Relaxed structures from a DFT study of the aqueous equilibrium [Ru(C2HO4)(H2O)5]²⁺ ⇌ [Ru(C2O4)(H2O)4]⁺ + H2O + H⁺; ligand, in any protonation state: oxalate

They can include metastable forms and fragments. Learned potentials proposed many of the starting structures.

A dissolved species (2 C, 11 H, 9 O and 1 Ru atoms, charge +2, doublet), relaxed in B3LYP-D4 in a continuum of water:
23
pbc="F F F"
Ru -0.851 -0.255 0.241
O 0.904 0.176 -0.665
C 1.822 0.934 -0.195
O 1.844 1.495 0.904
C 3.038 1.141 -1.135
O 3.986 1.814 -0.801
O 2.909 0.519 -2.293
O -0.335 0.639 2.003
O -2.705 -0.739 1.048
O -0.086 -2.043 0.875
O -1.599 1.548 -0.387
O -1.414 -1.092 -1.555
H -0.825 -0.903 -2.309
H -1.053 2.029 -1.036
H -2.871 -1.688 1.19
H 0.184 -2.672 0.182
H -0.26 0.049 2.774
H -1.827 2.183 0.317
H -2.937 -0.287 1.879
H -0.614 -2.539 1.527
H -1.567 -2.054 -1.551
H 3.696 0.679 -2.851
H 0.561 1.066 1.836

A dissolved species (2 C, 9 H, 8 O and 1 Ru atoms, charge +2, doublet), relaxed in B3LYP-D4 in a continuum of water:
20
pbc="F F F"
Ru -0.034 -0.201 0.443
O 0.744 0.934 -1.104
C -0.119 1.234 -1.944
O 0.108 1.934 -3.001
C -1.571 0.747 -1.731
O -1.695 0.051 -0.64
O -2.453 1.012 -2.522
O 0.379 -1.898 -0.594
O 1.719 -0.384 1.519
O -0.473 1.495 1.474
O -0.963 -1.296 1.96
H 1.049 2.205 -3.071
H 0.717 -2.667 -0.1
H 0.9 -1.814 -1.414
H 1.816 -1.148 2.116
H 2.548 -0.304 1.016
H -0.324 1.487 2.437
H -0.136 2.34 1.124
H -0.421 -2.001 2.356
H -1.79 -1.724 1.675

A dissolved species (2 C, 11 H, 9 O and 1 Ru atoms, charge +2, doublet), relaxed in B3LYP-D4 in a continuum of water:
23
pbc="F F F"
Ru -0.784 -0.332 0.331
O 0.99 0.085 -0.566
C 1.908 0.857 -0.129
O 1.92 1.486 0.935
C 3.143 0.998 -1.056
O 4.082 1.699 -0.756
O 3.042 0.285 -2.165
O -0.307 0.754 1.984
O -2.608 -0.854 1.2
O 0.087 -1.974 1.19
O -1.641 1.306 -0.535
O -1.262 -1.488 -1.304
H -0.568 -1.584 -1.981
H -1.235 2.169 -0.334
H -3.253 -0.13 1.295
H 1.056 -2.031 1.101
H -0.945 1.452 2.217
H -2.605 1.407 -0.435
H -3.082 -1.589 0.772
H -0.277 -2.841 0.934
H -2.088 -1.264 -1.77
H 3.842 0.403 -2.715
H 0.585 1.185 1.788

A dissolved species (2 C, 11 H, 9 O and 1 Ru atoms, charge +2, doublet), relaxed in B3LYP-D4 in a continuum of water:
23
pbc="F F F"
Ru -0.783 -0.273 0.321
O 0.914 0.241 -0.689
C 1.925 0.842 -0.199
O 2.074 1.246 0.962
C 3.094 1.08 -1.19
O 4.117 1.624 -0.842
O 2.84 0.633 -2.408
O -0.124 0.52 2.054
O -2.543 -0.857 1.312
O 0.123 -2.048 0.789
O -1.662 1.508 -0.161
O -1.423 -1.083 -1.438
H -0.805 -1.664 -1.919
H -2.632 1.519 -0.254
H -3.34 -0.347 1.079
H -0.179 -2.493 1.602
H -0.703 1.17 2.492
H -1.292 1.969 -0.935
H -2.782 -1.793 1.191
H 1.098 -2.029 0.817
H -2.303 -1.5 -1.457
H 3.604 0.805 -2.994
H 0.781 0.93 1.864

A dissolved species (2 C, 11 H, 9 O and 1 Ru atoms, charge +2, doublet), relaxed in B3LYP-D4 in a continuum of water:
23
pbc="F F F"
Ru 0.707 0.088 0.455
O -3.405 -1.339 -0.97
C -3.023 -0.331 -1.734
O -3.653 0.129 -2.658
C -1.637 0.244 -1.336
O -1.084 -0.339 -0.332
O -1.195 1.183 -1.995
O -0.192 1.329 1.789
O 1.102 1.677 -0.833
O 1.574 -1.151 -0.901
O 0.352 -1.502 1.776
O 2.517 0.433 1.355
H 3.22 0.84 0.818
H 0.047 2.273 1.764
H 1.971 -1.979 -0.574
H -0.465 -1.995 1.574
H 0.294 1.735 -1.416
H 2.194 -0.752 -1.539
H -0.21 1.048 2.722
H 1.062 -2.168 1.8
H 2.918 -0.29 1.871
H 1.186 2.534 -0.38
H -4.28 -1.667 -1.257

A dissolved species (2 C, 9 H, 8 O and 1 Ru atoms, charge +2, doublet), relaxed in B3LYP-D4 in a continuum of water:
20
pbc="F F F"
Ru 0.376 -0.316 0.126
O -0.614 0.964 1.311
C -1.404 1.789 0.703
O -2.105 2.647 1.207
C -1.398 1.6 -0.83
O -0.678 0.72 -1.325
O -2.136 2.357 -1.567
O 1.411 -1.241 1.685
O -1.153 -1.642 0.295
O 1.382 -1.574 -1.164
O 1.9 1.021 -0.013
H 0.957 -1.751 -2.023
H 1.849 1.699 -0.711
H -1.898 -1.56 -0.328
H 0.957 -1.181 2.545
H -0.931 -2.587 0.377
H 2.808 0.669 0
H 1.609 -2.186 1.555
H 1.705 -2.427 -0.822
H -2.638 2.998 -1.018

A dissolved species (2 C, 11 H, 9 O and 1 Ru atoms, charge +2, doublet), relaxed in B3LYP-D4 in a continuum of water:
23
pbc="F F F"
Ru 0.708 0.065 0.454
O -3.436 -1.243 -0.996
C -3.025 -0.239 -1.749
O -3.638 0.246 -2.672
C -1.627 0.298 -1.338
O -1.082 -0.324 -0.353
O -1.17 1.247 -1.972
O -0.167 1.392 1.718
O 1.139 1.667 -0.808
O 1.551 -1.252 -0.842
O 0.282 -1.473 1.816
O 2.53 0.343 1.355
H 2.647 0.005 2.261
H 0.133 2.317 1.673
H 1.855 -2.107 -0.485
H -0.56 -1.928 1.633
H 1.935 1.531 -1.352
H 2.242 -0.917 -1.442
H -0.247 1.146 2.658
H 0.959 -2.173 1.845
H 2.925 1.233 1.319
H 0.364 1.711 -1.433
H -4.32 -1.544 -1.29

A dissolved species (2 C, 11 H, 9 O and 1 Ru atoms, charge +2, doublet), relaxed in B3LYP-D4 in a continuum of water:
23
pbc="F F F"
Ru 0.764 -0.059 0.451
O -3.685 0.362 -2.452
C -3.095 -0.308 -1.478
O -3.577 -1.237 -0.871
C -1.673 0.242 -1.189
O -1.082 -0.399 -0.244
O -1.235 1.189 -1.841
O -0.01 1.165 1.873
O 1.145 1.56 -0.806
O 1.504 -1.276 -0.998
O 0.415 -1.681 1.735
O 2.65 0.166 1.224
H 2.82 -0.164 2.125
H 0.304 2.087 1.901
H 1.809 -2.163 -0.734
H -0.4 -2.172 1.523
H 0.31 1.662 -1.341
H 2.167 -0.897 -1.603
H -0.038 0.829 2.788
H 1.127 -2.344 1.745
H 3.076 1.038 1.143
H 1.28 2.399 -0.332
H -4.577 -0.002 -2.62

A dissolved species with 12 outer waters (2 C, 35 H, 21 O and 1 Ru atoms, charge +2, doublet), relaxed in B3LYP-D4 in a continuum of water:
59
pbc="F F F"
Ru 0.036 -0.177 0.524
O 1.872 0.311 -0.24
C 2.766 1.05 0.271
O 2.801 1.527 1.416
C 3.928 1.377 -0.702
O 4.984 1.834 -0.313
O 3.624 1.125 -1.96
O 0.396 0.81 2.272
O -1.854 -0.733 1.266
O 0.837 -1.857 1.331
O -0.639 1.544 -0.321
O -0.296 -1.175 -1.227
H 0.472 -1.147 -1.862
H -0.113 1.819 -1.13
H -2.462 0.024 1.477
H 1.543 -2.258 0.737
H -0.253 1.538 2.519
H -1.612 1.641 -0.534
H -2.379 -1.362 0.705
H 0.206 -2.593 1.598
H -1.165 -0.92 -1.691
H 4.386 1.362 -2.601
H 1.307 1.204 2.193
O -3.424 1.369 1.839
H -2.76 1.939 2.305
H -4.17 1.252 2.446
O 2.641 -2.795 -0.35
H 2.542 -3.742 -0.532
H 2.448 -2.345 -1.204
O -3.305 -2.457 -0.258
H -2.66 -3.168 -0.482
H -4.087 -2.893 0.111
O -1.062 -3.89 -0.845
H -0.627 -3.041 -1.073
H -0.88 -4.501 -1.575
O -0.729 -3.908 1.873
H -0.92 -4.084 0.922
H -1.581 -3.651 2.258
O -2.634 -0.624 -2.209
H -3.09 -1.288 -1.646
H -2.901 0.237 -1.82
O 0.789 2.252 -2.449
H 0.398 1.906 -3.266
H 1.666 1.831 -2.395
O 1.979 -1.247 -2.602
H 2.121 -1.478 -3.532
H 2.492 -0.433 -2.434
O 5.498 1.745 -3.63
H 6.333 1.281 -3.452
H 5.267 1.502 -4.542
O -1.325 2.698 2.914
H -1.322 2.89 3.889
H -1.12 3.537 2.473
O -1.324 3.081 5.587
H -0.443 3.294 5.936
H -1.89 3.809 5.891
O -3.232 1.73 -0.826
H -3.516 1.675 0.119
H -3.559 2.577 -1.167

A dissolved species with 12 outer waters (2 C, 33 H, 20 O and 1 Ru atoms, charge +2, doublet), relaxed in B3LYP-D4 in a continuum of water:
56
pbc="F F F"
Ru -0.592 -0.564 -0.094
O -0.278 0.793 -1.61
C -1.34 1.164 -2.153
O -1.404 2.129 -2.985
C -2.649 0.438 -1.76
O -2.487 -0.403 -0.789
O -3.698 0.679 -2.336
O -0.291 -2.082 -1.408
O 1.352 -0.71 0.509
O -0.875 1.045 1.092
O -1.066 -1.936 1.448
H -0.474 2.684 -2.967
H -0.281 -2.991 -1.012
H 0.484 -1.919 -2.034
H 1.465 -0.995 1.453
H 1.945 0.075 0.309
H -1.007 0.993 2.1
H -0.365 1.858 0.829
H -0.349 -1.917 2.139
H -1.04 -2.859 1.074
O 0.78 0.005 5.097
H 1.476 0.66 5.269
H 0.593 -0.399 5.96
O -3.192 -1.1 3.057
H -3.387 -1.77 3.73
H -2.54 -1.523 2.455
O -0.757 -4.228 0.1
H -1.556 -4.748 -0.178
H -0.109 -4.869 0.428
O 1.113 -1.68 2.986
H 1.61 -2.469 3.251
H 1.057 -1.1 3.785
O 2.532 1.199 -2.866
H 1.927 1.97 -2.96
H 3.291 1.387 -3.439
O -3.008 -5.488 -0.709
H -2.862 -6.168 -1.386
H -3.489 -5.947 -0.002
O 0.662 3.074 0.122
H 1.515 2.573 0.123
H 0.811 3.847 0.687
O 1.649 -1.458 -3.045
H 1.917 -0.51 -2.977
H 2.466 -1.96 -2.902
O -1.408 0.918 3.603
H -2.074 0.19 3.575
H -0.671 0.594 4.165
O 2.78 1.374 -0.177
H 2.839 1.309 -1.166
H 3.686 1.476 0.152
O 0.728 3.342 -2.685
H 0.813 4.253 -3.077
H 0.727 3.431 -1.701
O 0.939 5.754 -3.847
H 0.291 6.4 -3.522
H 1.8 6.182 -3.713
